Relaxed structures: In0.875Al0.125P/In0.125Ga0.875As on In0.875Al0.125P(110)

Each layer is strained to the substrate's lattice, and an alloy is one quasirandom cell.

Bulk In0.125Ga0.875As, strained in its (110) plane (16 As, 14 Ga and 2 In atoms), relaxed in r2SCAN+rVV10:
32
Lattice="8.2477 0 0 0 11.664 0 0 0 7.9829" pbc="T T T"
As 6.184 4.387 0.997
Ga 4.137 5.845 1.014
Ga 8.235 5.847 1.014
As 2.155 10.133 0.998
As 6.093 10.108 1.009
Ga 4.141 11.621 1.018
In 8.233 11.615 1.018
As 2.063 4.469 1.082
As 4.123 1.472 2.994
Ga 2.077 2.946 3.012
Ga 6.174 2.931 3.009
As 4.137 7.3 3.009
As 8.235 7.324 2.994
Ga 2.079 8.717 3.011
Ga 6.17 8.709 3.011
As 0.005 1.557 3.075
As 2.071 4.49 4.911
As 6.17 4.41 4.99
Ga 4.135 5.842 4.975
Ga 8.233 5.851 4.974
As 2.06 10.219 4.988
As 6.188 10.195 4.972
Ga 4.14 11.631 4.971
Ga 8.231 11.643 4.966
As 8.151 1.468 6.898
As 4.218 1.382 6.988
In 2.08 2.912 6.975
Ga 6.169 2.924 6.968
As 4.125 7.278 6.97
As 8.247 7.302 6.985
Ga 2.079 8.714 6.966
Ga 6.169 8.711 6.964

A superlattice of the two layers (4 Al, 32 As, 28 Ga, 32 In and 32 P atoms), relaxed in r2SCAN:
128
Lattice="8.2477 0 0 0 11.664 0 0 0 32.4496" pbc="T T T"
P 2.066 10.108 0.927
P 6.182 4.255 0.952
In 4.144 5.79 1.014
In 8.232 5.793 1.044
P 6.186 10.066 0.986
In 8.232 11.568 1.023
P 2.069 4.331 1.118
In 4.144 11.575 1.055
P 8.247 1.348 3.107
In 6.168 2.804 3.065
P 4.132 7.222 3.1
P 8.245 7.26 3.124
In 2.084 8.712 3.063
In 6.169 8.711 3.149
P 4.135 1.26 3.237
In 2.087 2.805 3.161
P 6.187 4.296 5.124
P 2.166 10.213 5.133
P 2.063 4.335 5.196
In 4.143 5.79 5.185
In 8.23 5.796 5.192
Al 4.14 11.559 5.203
In 8.23 11.554 5.184
P 6.082 10.136 5.287
P 4.122 1.292 7.139
P 0.001 1.385 7.221
In 2.084 2.821 7.221
In 6.164 2.817 7.185
P 4.229 7.307 7.229
P 8.142 7.336 7.225
In 2.078 8.698 7.186
Al 6.166 8.702 7.217
P 6.182 10.044 9.187
P 2.07 4.304 9.282
P 6.173 4.271 9.273
In 4.139 5.785 9.274
In 8.228 5.79 9.281
P 2.06 10.129 9.275
In 4.143 11.564 9.287
In 8.224 11.559 9.26
P 8.237 1.345 11.339
In 2.081 2.807 11.356
In 6.165 2.805 11.354
P 4.122 7.225 11.359
P 8.245 7.246 11.381
In 2.075 8.708 11.367
In 6.168 8.708 11.363
P 4.134 1.258 11.475
P 2.064 4.335 13.39
P 6.178 4.303 13.395
In 4.138 5.789 13.441
P 2.16 10.212 13.423
In 8.224 11.559 13.424
In 8.227 5.795 13.465
P 6.079 10.122 13.51
Al 4.137 11.556 13.457
P 4.121 1.268 15.425
P 8.246 1.447 15.42
In 2.104 2.85 15.432
Al 6.145 8.685 15.439
In 6.14 2.849 15.463
P 4.223 7.258 15.526
P 8.142 7.325 15.524
In 2.091 8.689 15.466
As 6.086 10.16 17.429
Ga 4.138 0.02 17.454
In 8.223 0.016 17.486
As 2.065 4.519 17.475
As 6.178 4.485 17.544
Ga 4.139 5.913 17.486
Ga 8.227 5.923 17.46
As 2.153 10.241 17.576
As 4.13 1.551 19.429
Ga 2.075 3.025 19.445
As 8.245 1.633 19.539
Ga 6.174 3.011 19.519
As 4.129 7.373 19.478
As 8.241 7.39 19.454
Ga 2.076 8.787 19.533
Ga 6.17 8.782 19.456
Ga 4.142 0.04 21.416
Ga 8.23 0.052 21.435
As 2.072 4.556 21.361
Ga 4.134 5.914 21.443
Ga 8.235 5.921 21.437
As 6.188 10.264 21.426
As 6.171 4.486 21.489
As 2.06 10.296 21.488
As 4.221 1.453 23.44
As 8.149 1.537 23.372
In 2.081 2.98 23.434
As 0.002 7.376 23.443
As 4.123 7.352 23.436
Ga 6.17 8.783 23.426
Ga 6.17 2.994 23.456
Ga 2.08 8.789 23.455
Ga 8.236 5.918 25.45
Ga 4.146 0.03 25.456
In 8.236 0.025 25.482
As 2.064 4.538 25.532
As 6.186 4.461 25.459
Ga 4.138 5.914 25.456
As 2.158 10.21 25.463
As 6.096 10.18 25.461
As 4.126 1.549 27.429
As 4.138 7.364 27.45
As 8.24 7.396 27.424
As 0.006 1.636 27.54
Ga 2.08 3.024 27.475
Ga 6.175 3.008 27.471
Ga 2.084 8.786 27.467
Ga 6.171 8.776 27.466
Ga 4.143 0.04 29.4
Ga 8.234 0.048 29.424
As 2.07 4.558 29.394
Ga 4.138 5.918 29.422
Ga 8.236 5.923 29.397
As 2.063 10.3 29.433
As 6.19 10.273 29.428
As 6.181 4.483 29.456
As 4.223 1.481 31.388
As 8.149 1.483 31.394
Ga 6.186 2.966 31.416
As 0.003 7.391 31.375
As 4.125 7.407 31.373
Ga 2.062 8.803 31.409
Ga 6.19 8.797 31.43
In 2.061 2.954 31.454
